Relaxed structures from a DFT study of the reaction GeH3* → GeH2* + H* (decomposition of an adsorbed fragment; the group's H moves to a surface Si atom that is three or more bonds from its site, and its Ge atom bonds to a surface Si atom that is two bonds from its site) at the two atoms of one dimer (Si-GeH3 and Si-H) on otherwise clean Si(001)-2×1, with one C atom just under the site

They can include metastable forms and reference structures, such as a clean host or a free molecule. Learned potentials proposed many of the starting structures, and made any amorphous part.

A slab (CGeH36Si111), relaxed in r2SCAN+rVV10 with the first 64 atoms held:
149
Lattice="15.3748 0 0 0 15.3748 0 0 0 25" pbc="T T F"
H 1.922 0.789 6
H 5.766 0.789 6
H 9.609 0.789 6
H 13.453 0.789 6
H 1.922 3.055 6
H 5.766 3.055 6
H 9.609 3.055 6
H 13.453 3.055 6
H 1.922 4.633 6
H 5.766 4.633 6
H 9.609 4.633 6
H 13.453 4.633 6
H 1.922 6.899 6
H 5.766 6.899 6
H 9.609 6.899 6
H 13.453 6.899 6
H 1.922 8.476 6
H 5.766 8.476 6
H 9.609 8.476 6
H 13.453 8.476 6
H 1.922 10.742 6
H 5.766 10.742 6
H 9.609 10.742 6
H 13.453 10.742 6
H 1.922 12.32 6
H 5.766 12.32 6
H 9.609 12.32 6
H 13.453 12.32 6
H 1.922 14.586 6
H 5.766 14.586 6
H 9.609 14.586 6
H 13.453 14.586 6
Si 1.922 1.922 6.968
Si 5.766 1.922 6.968
Si 9.609 1.922 6.968
Si 13.453 1.922 6.968
Si 1.922 5.766 6.968
Si 5.766 5.766 6.968
Si 9.609 5.766 6.968
Si 13.453 5.766 6.968
Si 1.922 9.609 6.968
Si 5.766 9.609 6.968
Si 9.609 9.609 6.968
Si 13.453 9.609 6.968
Si 1.922 13.453 6.968
Si 5.766 13.453 6.968
Si 9.609 13.453 6.968
Si 13.453 13.453 6.968
Si 0 1.922 8.327
Si 3.844 1.922 8.327
Si 7.687 1.922 8.327
Si 11.531 1.922 8.327
Si 0 5.766 8.327
Si 3.844 5.766 8.327
Si 7.687 5.766 8.327
Si 11.531 5.766 8.327
Si 0 9.609 8.327
Si 3.844 9.609 8.327
Si 7.687 9.609 8.327
Si 11.531 9.609 8.327
Si 0 13.453 8.327
Si 3.844 13.453 8.327
Si 7.687 13.453 8.327
Si 11.531 13.453 8.327
Si 7.637 0.001 9.689
Si 11.525 0.004 9.708
Si 15.306 0 9.682
Si 0.003 3.845 9.687
Si 7.671 3.832 9.656
Si 11.589 3.85 9.686
Si 3.925 3.852 9.679
Si 3.886 7.678 9.688
Si 7.644 7.696 9.661
Si 11.557 7.683 9.686
Si 15.341 7.687 9.673
Si 3.894 11.534 9.677
Si 7.665 11.534 9.686
Si 11.562 11.526 9.704
Si 15.337 11.53 9.695
Si 3.861 15.373 9.682
Si 1.98 3.848 10.945
Si 9.616 3.844 10.926
Si 1.918 7.675 10.942
Si 9.587 7.694 10.942
Si 1.939 11.53 10.937
Si 1.888 15.369 10.935
Si 9.567 0.004 11.01
Si 9.605 11.531 10.989
Si 13.419 -0.001 11.148
Si 13.49 3.84 11.126
Si 5.822 3.854 11.127
Si 5.784 7.68 11.129
Si 13.455 7.701 11.11
Si 5.779 11.545 11.124
Si 5.74 15.365 11.131
Si 13.452 11.521 11.164
Si 9.443 5.755 12.226
Si 1.924 1.917 12.257
Si 9.537 1.97 12.308
Si 2.041 5.764 12.288
Si 1.912 9.604 12.256
Si 9.552 9.593 12.289
Si 9.559 13.446 12.34
Si 1.912 13.451 12.268
Si 5.749 1.921 12.511
Si 6.099 5.77 12.529
Si 13.515 5.777 12.489
Si 5.744 9.615 12.502
Si 13.473 1.932 12.552
Si 13.429 9.583 12.568
Si 5.763 13.454 12.553
Si 13.443 13.454 12.565
C 7.887 5.77 13.355
Si 11.424 5.788 13.629
Si 0.129 1.82 13.813
Si 11.425 1.946 13.79
Si 3.745 2.022 13.781
Si 7.721 1.994 13.804
Si 3.958 5.67 13.798
Si 0.171 5.875 13.79
Si 0.107 9.484 13.801
Si 7.722 9.484 13.782
Si 11.36 9.575 13.783
Si 3.737 9.716 13.767
Si 3.734 13.34 13.794
Si 11.416 13.363 13.83
Si 7.763 13.504 13.841
Si 0.103 13.561 13.811
Si 1.042 3.852 14.528
Si 2.942 7.656 14.509
Si 0.984 11.522 14.528
Si 2.866 15.372 14.536
Si 10.572 3.926 14.646
Si 8.185 4.26 14.599
Si 8.237 7.261 14.61
Si 10.469 15.36 14.593
Si 10.634 7.59 14.88
Si 8.344 11.464 15
Si 10.737 11.466 15.014
Si 8.236 0.078 15.166
Si 3.281 3.857 15.221
Si 3.211 11.518 15.243
Si 0.641 0.001 15.267
Si 0.71 7.676 15.252
H 10.995 7.518 16.327
Ge 7.502 5.768 16.365
H 7.81 11.459 16.393
H 5.978 5.752 16.549
H 8.17 5.759 17.737

A slab (CGeH36Si111), relaxed in r2SCAN+rVV10 with the first 64 atoms held:
149
Lattice="15.3748 0 0 0 15.3748 0 0 0 25" pbc="T T F"
H 1.922 0.789 6
H 5.766 0.789 6
H 9.609 0.789 6
H 13.453 0.789 6
H 1.922 3.055 6
H 5.766 3.055 6
H 9.609 3.055 6
H 13.453 3.055 6
H 1.922 4.633 6
H 5.766 4.633 6
H 9.609 4.633 6
H 13.453 4.633 6
H 1.922 6.899 6
H 5.766 6.899 6
H 9.609 6.899 6
H 13.453 6.899 6
H 1.922 8.476 6
H 5.766 8.476 6
H 9.609 8.476 6
H 13.453 8.476 6
H 1.922 10.742 6
H 5.766 10.742 6
H 9.609 10.742 6
H 13.453 10.742 6
H 1.922 12.32 6
H 5.766 12.32 6
H 9.609 12.32 6
H 13.453 12.32 6
H 1.922 14.586 6
H 5.766 14.586 6
H 9.609 14.586 6
H 13.453 14.586 6
Si 1.922 1.922 6.968
Si 5.766 1.922 6.968
Si 9.609 1.922 6.968
Si 13.453 1.922 6.968
Si 1.922 5.766 6.968
Si 5.766 5.766 6.968
Si 9.609 5.766 6.968
Si 13.453 5.766 6.968
Si 1.922 9.609 6.968
Si 5.766 9.609 6.968
Si 9.609 9.609 6.968
Si 13.453 9.609 6.968
Si 1.922 13.453 6.968
Si 5.766 13.453 6.968
Si 9.609 13.453 6.968
Si 13.453 13.453 6.968
Si 0 1.922 8.327
Si 3.844 1.922 8.327
Si 7.687 1.922 8.327
Si 11.531 1.922 8.327
Si 0 5.766 8.327
Si 3.844 5.766 8.327
Si 7.687 5.766 8.327
Si 11.531 5.766 8.327
Si 0 9.609 8.327
Si 3.844 9.609 8.327
Si 7.687 9.609 8.327
Si 11.531 9.609 8.327
Si 0 13.453 8.327
Si 3.844 13.453 8.327
Si 7.687 13.453 8.327
Si 11.531 13.453 8.327
Si 7.632 -0.001 9.691
Si 11.526 0.004 9.704
Si 15.303 0.001 9.682
Si 0.003 3.846 9.689
Si 7.672 3.832 9.657
Si 3.926 3.852 9.683
Si 11.592 3.851 9.684
Si 3.887 7.677 9.691
Si 7.647 7.699 9.665
Si 11.559 7.683 9.685
Si 15.339 7.686 9.676
Si 3.89 11.534 9.676
Si 7.657 11.533 9.68
Si 11.563 11.525 9.699
Si 15.336 11.529 9.692
Si 3.859 15.373 9.684
Si 1.981 3.848 10.947
Si 9.619 3.851 10.921
Si 1.918 7.672 10.943
Si 9.591 7.69 10.94
Si 1.935 11.529 10.937
Si 1.885 15.371 10.934
Si 9.566 0.005 10.999
Si 9.6 11.52 10.968
Si 13.415 0.009 11.148
Si 13.49 3.845 11.129
Si 5.826 3.854 11.132
Si 5.787 7.675 11.134
Si 13.452 7.693 11.116
Si 5.775 11.543 11.123
Si 5.738 15.368 11.137
Si 13.451 11.52 11.16
Si 9.462 5.759 12.233
Si 1.92 1.917 12.26
Si 9.543 1.967 12.289
Si 2.041 5.763 12.293
Si 1.912 9.603 12.255
Si 9.553 9.593 12.283
Si 9.551 13.436 12.305
Si 1.906 13.451 12.264
Si 5.751 1.923 12.52
Si 6.113 5.766 12.54
Si 13.496 5.774 12.507
Si 5.74 9.615 12.502
Si 13.454 1.941 12.559
Si 13.434 9.582 12.565
Si 5.753 13.452 12.551
Si 13.445 13.456 12.554
C 7.906 5.77 13.363
Si 11.4 5.766 13.652
Si 0.117 1.825 13.809
Si 3.741 2.021 13.786
Si 7.737 2.022 13.803
Si 11.395 2.007 13.785
Si 3.963 5.668 13.803
Si 0.164 5.875 13.791
Si 0.109 9.483 13.802
Si 7.721 9.48 13.778
Si 11.364 9.555 13.782
Si 3.733 9.715 13.769
Si 3.722 13.341 13.793
Si 11.408 13.401 13.8
Si 7.764 13.488 13.831
Si 0.097 13.563 13.809
Si 2.852 -0.001 14.538
Si 10.46 0.024 14.55
Si 1.038 3.853 14.529
Si 2.943 7.652 14.512
Si 0.981 11.524 14.526
Si 8.219 4.271 14.623
Si 8.242 7.261 14.622
Si 10.612 3.953 14.854
Si 10.64 7.587 14.89
Si 8.318 11.459 15.003
Si 10.713 11.478 14.952
Si 8.253 0.078 15.139
Si 3.276 3.856 15.224
Si 3.206 11.52 15.244
Si 0.626 0.005 15.268
Si 0.709 7.674 15.254
H 11.007 7.544 16.336
Ge 7.463 5.774 16.362
H 7.823 11.46 16.41
H 5.935 5.777 16.505
H 8.093 5.779 17.753

A slab (CGeH36Si111), relaxed in r2SCAN+rVV10 with the first 64 atoms held:
149
Lattice="15.3748 0 0 0 15.3748 0 0 0 25" pbc="T T F"
H 1.922 0.789 6
H 5.766 0.789 6
H 9.609 0.789 6
H 13.453 0.789 6
H 1.922 3.055 6
H 5.766 3.055 6
H 9.609 3.055 6
H 13.453 3.055 6
H 1.922 4.633 6
H 5.766 4.633 6
H 9.609 4.633 6
H 13.453 4.633 6
H 1.922 6.899 6
H 5.766 6.899 6
H 9.609 6.899 6
H 13.453 6.899 6
H 1.922 8.476 6
H 5.766 8.476 6
H 9.609 8.476 6
H 13.453 8.476 6
H 1.922 10.742 6
H 5.766 10.742 6
H 9.609 10.742 6
H 13.453 10.742 6
H 1.922 12.32 6
H 5.766 12.32 6
H 9.609 12.32 6
H 13.453 12.32 6
H 1.922 14.586 6
H 5.766 14.586 6
H 9.609 14.586 6
H 13.453 14.586 6
Si 1.922 1.922 6.968
Si 5.766 1.922 6.968
Si 9.609 1.922 6.968
Si 13.453 1.922 6.968
Si 1.922 5.766 6.968
Si 5.766 5.766 6.968
Si 9.609 5.766 6.968
Si 13.453 5.766 6.968
Si 1.922 9.609 6.968
Si 5.766 9.609 6.968
Si 9.609 9.609 6.968
Si 13.453 9.609 6.968
Si 1.922 13.453 6.968
Si 5.766 13.453 6.968
Si 9.609 13.453 6.968
Si 13.453 13.453 6.968
Si 0 1.922 8.327
Si 3.844 1.922 8.327
Si 7.687 1.922 8.327
Si 11.531 1.922 8.327
Si 0 5.766 8.327
Si 3.844 5.766 8.327
Si 7.687 5.766 8.327
Si 11.531 5.766 8.327
Si 0 9.609 8.327
Si 3.844 9.609 8.327
Si 7.687 9.609 8.327
Si 11.531 9.609 8.327
Si 0 13.453 8.327
Si 3.844 13.453 8.327
Si 7.687 13.453 8.327
Si 11.531 13.453 8.327
Si 7.625 0.001 9.686
Si 11.531 0.004 9.699
Si 15.299 0 9.686
Si 0.004 3.846 9.689
Si 7.671 3.832 9.656
Si 3.927 3.853 9.684
Si 11.596 3.85 9.683
Si 3.886 7.676 9.695
Si 7.639 7.697 9.659
Si 11.559 7.684 9.684
Si 15.333 7.687 9.681
Si 3.891 11.533 9.678
Si 7.664 11.532 9.684
Si 11.568 11.526 9.702
Si 15.333 11.529 9.695
Si 3.854 15.373 9.684
Si 1.981 3.849 10.947
Si 9.621 3.853 10.913
Si 1.915 7.673 10.946
Si 9.58 7.686 10.921
Si 1.935 11.53 10.937
Si 1.882 15.371 10.938
Si 9.564 0.013 10.976
Si 9.607 11.522 10.977
Si 13.492 3.844 11.128
Si 5.828 3.853 11.133
Si 5.79 7.67 11.14
Si 13.446 7.699 11.127
Si 5.781 11.542 11.125
Si 5.734 15.37 11.135
Si 13.411 0.003 11.157
Si 13.452 11.519 11.172
Si 9.475 5.765 12.221
Si 1.918 1.919 12.262
Si 9.544 1.962 12.269
Si 2.042 5.763 12.295
Si 1.91 9.605 12.257
Si 9.583 9.581 12.282
Si 1.905 13.45 12.267
Si 9.579 13.456 12.298
Si 5.751 1.923 12.521
Si 6.122 5.76 12.549
Si 13.494 5.773 12.508
Si 5.737 9.615 12.506
Si 5.749 13.453 12.55
Si 13.447 1.941 12.559
Si 13.415 9.585 12.588
Si 13.427 13.454 12.574
C 7.926 5.753 13.366
Si 11.394 5.769 13.646
Si 0.113 1.827 13.81
Si 3.741 2.022 13.785
Si 7.745 2.013 13.792
Si 11.379 2.007 13.774
Si 3.965 5.665 13.806
Si 0.164 5.872 13.791
Si 7.718 9.429 13.783
Si 0.104 9.487 13.804
Si 11.344 9.602 13.828
Si 3.73 9.716 13.773
Si 3.723 13.339 13.799
Si 11.389 13.35 13.835
Si 0.094 13.56 13.811
Si 7.763 13.555 13.826
Si 2.856 -0.001 14.538
Si 10.47 0.008 14.546
Si 1.038 3.852 14.532
Si 2.946 7.65 14.514
Si 0.984 11.524 14.531
Si 8.237 4.252 14.622
Si 8.279 7.227 14.636
Si 8.641 11.469 14.573
Si 10.632 3.956 14.897
Si 10.67 7.591 14.9
Si 8.26 0.102 15.187
Si 3.278 3.854 15.228
Si 0.712 7.675 15.247
Si 10.853 11.48 15.203
Si 0.631 0.004 15.262
Si 3.211 11.519 15.254
H 11.021 3.984 16.337
H 11.025 7.512 16.348
Ge 7.465 5.747 16.366
H 5.936 5.76 16.483
H 8.074 5.753 17.765

A slab (CGeH36Si111), relaxed in r2SCAN+rVV10 with the first 64 atoms held:
149
Lattice="15.3748 0 0 0 15.3748 0 0 0 25" pbc="T T F"
H 1.922 0.789 6
H 5.766 0.789 6
H 9.609 0.789 6
H 13.453 0.789 6
H 1.922 3.055 6
H 5.766 3.055 6
H 9.609 3.055 6
H 13.453 3.055 6
H 1.922 4.633 6
H 5.766 4.633 6
H 9.609 4.633 6
H 13.453 4.633 6
H 1.922 6.899 6
H 5.766 6.899 6
H 9.609 6.899 6
H 13.453 6.899 6
H 1.922 8.476 6
H 5.766 8.476 6
H 9.609 8.476 6
H 13.453 8.476 6
H 1.922 10.742 6
H 5.766 10.742 6
H 9.609 10.742 6
H 13.453 10.742 6
H 1.922 12.32 6
H 5.766 12.32 6
H 9.609 12.32 6
H 13.453 12.32 6
H 1.922 14.586 6
H 5.766 14.586 6
H 9.609 14.586 6
H 13.453 14.586 6
Si 1.922 1.922 6.968
Si 5.766 1.922 6.968
Si 9.609 1.922 6.968
Si 13.453 1.922 6.968
Si 1.922 5.766 6.968
Si 5.766 5.766 6.968
Si 9.609 5.766 6.968
Si 13.453 5.766 6.968
Si 1.922 9.609 6.968
Si 5.766 9.609 6.968
Si 9.609 9.609 6.968
Si 13.453 9.609 6.968
Si 1.922 13.453 6.968
Si 5.766 13.453 6.968
Si 9.609 13.453 6.968
Si 13.453 13.453 6.968
Si 0 1.922 8.327
Si 3.844 1.922 8.327
Si 7.687 1.922 8.327
Si 11.531 1.922 8.327
Si 0 5.766 8.327
Si 3.844 5.766 8.327
Si 7.687 5.766 8.327
Si 11.531 5.766 8.327
Si 0 9.609 8.327
Si 3.844 9.609 8.327
Si 7.687 9.609 8.327
Si 11.531 9.609 8.327
Si 0 13.453 8.327
Si 3.844 13.453 8.327
Si 7.687 13.453 8.327
Si 11.531 13.453 8.327
Si 15.286 0.001 9.692
Si 7.672 3.841 9.677
Si 15.364 3.847 9.695
Si 3.931 3.859 9.697
Si 11.569 3.861 9.711
Si 3.884 7.666 9.689
Si 7.635 7.693 9.656
Si 11.577 7.663 9.67
Si 15.341 7.681 9.68
Si 3.883 11.542 9.66
Si 7.66 11.539 9.666
Si 11.608 11.546 9.665
Si 15.35 11.533 9.688
Si 3.852 15.368 9.691
Si 7.623 15.367 9.696
Si 11.51 15.368 9.718
Si 1.973 3.85 10.948
Si 1.921 7.673 10.948
Si 9.595 7.66 10.884
Si 1.944 11.531 10.938
Si 9.644 11.595 10.883
Si 1.873 15.373 10.939
Si 9.594 3.886 10.99
Si 9.541 15.346 11.022
Si 13.476 3.844 11.149
Si 5.783 7.642 11.133
Si 13.456 7.676 11.124
Si 13.473 11.529 11.15
Si 5.762 11.564 11.088
Si 5.734 15.351 11.149
Si 13.394 0.007 11.173
Si 5.836 3.876 11.169
Si 9.725 9.631 12.052
Si 1.903 1.921 12.264
Si 9.55 1.943 12.29
Si 2.029 5.762 12.297
Si 9.483 5.828 12.341
Si 1.947 9.606 12.258
Si 1.895 13.451 12.268
Si 5.724 9.622 12.406
Si 9.526 13.402 12.363
Si 5.728 1.916 12.513
Si 13.466 5.768 12.543
Si 13.481 9.587 12.534
Si 13.409 1.944 12.591
Si 6.099 5.781 12.64
Si 5.753 13.428 12.579
Si 13.421 13.444 12.574
Si 7.851 9.538 13.345
C 7.876 5.835 13.599
Si 11.384 5.732 13.75
Si 11.405 9.576 13.688
Si 0.095 1.83 13.813
Si 7.711 1.932 13.787
Si 3.724 2.018 13.789
Si 11.34 2.066 13.833
Si 3.932 5.661 13.828
Si 0.156 5.874 13.801
Si 0.136 9.488 13.791
Si 3.774 9.715 13.776
Si 3.712 13.332 13.797
Si 11.38 13.365 13.841
Si 0.086 13.556 13.817
Si 7.734 13.361 13.936
Si 8.531 4.138 14.28
Si 1.027 3.851 14.541
Si 2.946 7.664 14.518
Si 0.995 11.526 14.531
Si 2.843 15.365 14.537
Si 10.471 0.018 14.563
Si 8.321 7.581 14.568
Si 10.702 7.663 14.865
Si 8.322 11.163 14.979
Si 10.719 11.397 14.995
Si 8.263 0.016 15.143
Si 10.692 3.96 15.145
Si 3.264 3.842 15.246
Si 0.619 0.005 15.261
Si 0.714 7.684 15.252
Si 3.223 11.513 15.255
H 11.054 7.737 16.314
H 5.995 9.272 16.328
Ge 7.534 9.181 16.356
H 11.285 11.35 16.375
H 7.959 9.033 17.83
